Relaxed structures from a DFT study of Ti on W's site in W (Im-3m)

They can include metastable forms and reference structures, such as a clean host or a free molecule. Learned potentials proposed many of the starting structures, and made any amorphous part.

A periodic cell (TiW215), relaxed in r2SCAN:
216
Lattice="-9.507 9.507 9.507 9.507 -9.507 9.507 9.507 9.507 -9.507" pbc="T T T"
W 7.917 7.917 -7.917
W 6.342 6.342 -6.342
W 9.507 6.337 -6.337
W 6.337 9.507 -6.337
W 4.753 4.753 -4.753
W 7.923 4.755 -4.755
W 11.091 4.755 -4.755
W 4.755 7.923 -4.755
W 7.923 7.923 -4.751
W 4.755 11.091 -4.755
W 3.165 3.165 -3.165
W 6.336 3.169 -3.169
W 9.507 3.169 -3.169
W 12.678 3.169 -3.169
W 3.169 6.336 -3.169
W 6.338 6.338 -3.171
W 9.507 6.338 -3.169
W 3.169 9.507 -3.169
W 6.338 9.507 -3.169
W 3.169 12.678 -3.169
W 1.59 1.59 -1.59
W 4.756 1.584 -1.584
W 7.923 1.585 -1.585
W 11.091 1.585 -1.585
W 14.258 1.584 -1.584
W 1.584 4.756 -1.584
W 4.752 4.752 -1.584
W 7.922 4.753 -1.585
W 11.092 4.753 -1.585
W 1.585 7.923 -1.585
W 4.753 7.922 -1.585
W 7.922 7.922 -1.584
W 1.585 11.091 -1.585
W 4.753 11.092 -1.585
W 1.584 14.258 -1.584
Ti 0 0 0
W 3.16 0 0
W 6.338 0 0
W 9.507 0 0
W 12.675 0 0
W 15.854 0 0
W 0 3.16 0
W 3.17 3.17 0
W 6.338 3.169 0
W 9.507 3.169 0
W 12.676 3.169 0
W 0 6.338 0
W 3.169 6.338 0
W 6.338 6.338 0
W 9.507 6.338 0
W 0 9.507 0
W 3.169 9.507 0
W 6.338 9.507 0
W 0 12.675 0
W 3.169 12.676 0
W 0 15.854 0
W 1.59 -1.59 1.59
W 4.756 -1.584 1.584
W 7.923 -1.585 1.585
W 11.091 -1.585 1.585
W 14.258 -1.584 1.584
W -1.59 1.59 1.59
W 1.59 1.59 1.59
W 4.756 1.584 1.584
W 7.923 1.585 1.585
W 11.091 1.585 1.585
W 14.258 1.584 1.584
W -1.584 4.756 1.584
W 1.584 4.756 1.584
W 4.752 4.752 1.584
W 7.922 4.753 1.585
W 11.092 4.753 1.585
W -1.585 7.923 1.585
W 1.585 7.923 1.585
W 4.753 7.922 1.585
W 7.922 7.922 1.584
W -1.585 11.091 1.585
W 1.585 11.091 1.585
W 4.753 11.092 1.585
W -1.584 14.258 1.584
W 1.584 14.258 1.584
W 3.165 -3.165 3.165
W 6.336 -3.169 3.169
W 9.507 -3.169 3.169
W 12.678 -3.169 3.169
W 0 0 3.16
W 3.17 0 3.17
W 6.338 0 3.169
W 9.507 0 3.169
W 12.676 0 3.169
W -3.165 3.165 3.165
W 0 3.17 3.17
W 3.165 3.165 3.165
W 6.336 3.169 3.169
W 9.507 3.169 3.169
W 12.678 3.169 3.169
W -3.169 6.336 3.169
W 0 6.338 3.169
W 3.169 6.336 3.169
W 6.338 6.338 3.171
W 9.507 6.338 3.169
W -3.169 9.507 3.169
W 0 9.507 3.169
W 3.169 9.507 3.169
W 6.338 9.507 3.169
W -3.169 12.678 3.169
W 0 12.676 3.169
W 3.169 12.678 3.169
W 4.753 -4.753 4.753
W 7.923 -4.755 4.755
W 11.091 -4.755 4.755
W 1.584 -1.584 4.756
W 4.752 -1.584 4.752
W 7.922 -1.585 4.753
W 11.092 -1.585 4.753
W -1.584 1.584 4.756
W 1.584 1.584 4.756
W 4.752 1.584 4.752
W 7.922 1.585 4.753
W 11.092 1.585 4.753
W -4.753 4.753 4.753
W -1.584 4.752 4.752
W 1.584 4.752 4.752
W 4.753 4.753 4.753
W 7.923 4.755 4.755
W 11.091 4.755 4.755
W -4.755 7.923 4.755
W -1.585 7.922 4.753
W 1.585 7.922 4.753
W 4.755 7.923 4.755
W 7.923 7.923 4.751
W -4.755 11.091 4.755
W -1.585 11.092 4.753
W 1.585 11.092 4.753
W 4.755 11.091 4.755
W 6.342 -6.342 6.342
W 9.507 -6.337 6.337
W 3.169 -3.169 6.336
W 6.338 -3.171 6.338
W 9.507 -3.169 6.338
W 0 0 6.338
W 3.169 0 6.338
W 6.338 0 6.338
W 9.507 0 6.338
W -3.169 3.169 6.336
W 0 3.169 6.338
W 3.169 3.169 6.336
W 6.338 3.171 6.338
W 9.507 3.169 6.338
W -6.342 6.342 6.342
W -3.171 6.338 6.338
W 0 6.338 6.338
W 3.171 6.338 6.338
W 6.342 6.342 6.342
W 9.507 6.337 6.337
W -6.337 9.507 6.337
W -3.169 9.507 6.338
W 0 9.507 6.338
W 3.169 9.507 6.338
W 6.337 9.507 6.337
W 7.917 -7.917 7.917
W 4.755 -4.755 7.923
W 7.923 -4.751 7.923
W 1.585 -1.585 7.923
W 4.753 -1.585 7.922
W 7.922 -1.584 7.922
W -1.585 1.585 7.923
W 1.585 1.585 7.923
W 4.753 1.585 7.922
W 7.922 1.584 7.922
W -4.755 4.755 7.923
W -1.585 4.753 7.922
W 1.585 4.753 7.922
W 4.755 4.755 7.923
W 7.923 4.751 7.923
W -7.917 7.917 7.917
W -4.751 7.923 7.923
W -1.584 7.922 7.922
W 1.584 7.922 7.922
W 4.751 7.923 7.923
W 7.917 7.917 7.917
W 6.337 -6.337 9.507
W 3.169 -3.169 9.507
W 6.338 -3.169 9.507
W 0 0 9.507
W 3.169 0 9.507
W 6.338 0 9.507
W -3.169 3.169 9.507
W 0 3.169 9.507
W 3.169 3.169 9.507
W 6.338 3.169 9.507
W -6.337 6.337 9.507
W -3.169 6.338 9.507
W 0 6.338 9.507
W 3.169 6.338 9.507
W 6.337 6.337 9.507
W 4.755 -4.755 11.091
W 1.585 -1.585 11.091
W 4.753 -1.585 11.092
W -1.585 1.585 11.091
W 1.585 1.585 11.091
W 4.753 1.585 11.092
W -4.755 4.755 11.091
W -1.585 4.753 11.092
W 1.585 4.753 11.092
W 4.755 4.755 11.091
W 3.169 -3.169 12.678
W 0 0 12.675
W 3.169 0 12.676
W -3.169 3.169 12.678
W 0 3.169 12.676
W 3.169 3.169 12.678
W 1.584 -1.584 14.258
W -1.584 1.584 14.258
W 1.584 1.584 14.258
W 0 0 15.854
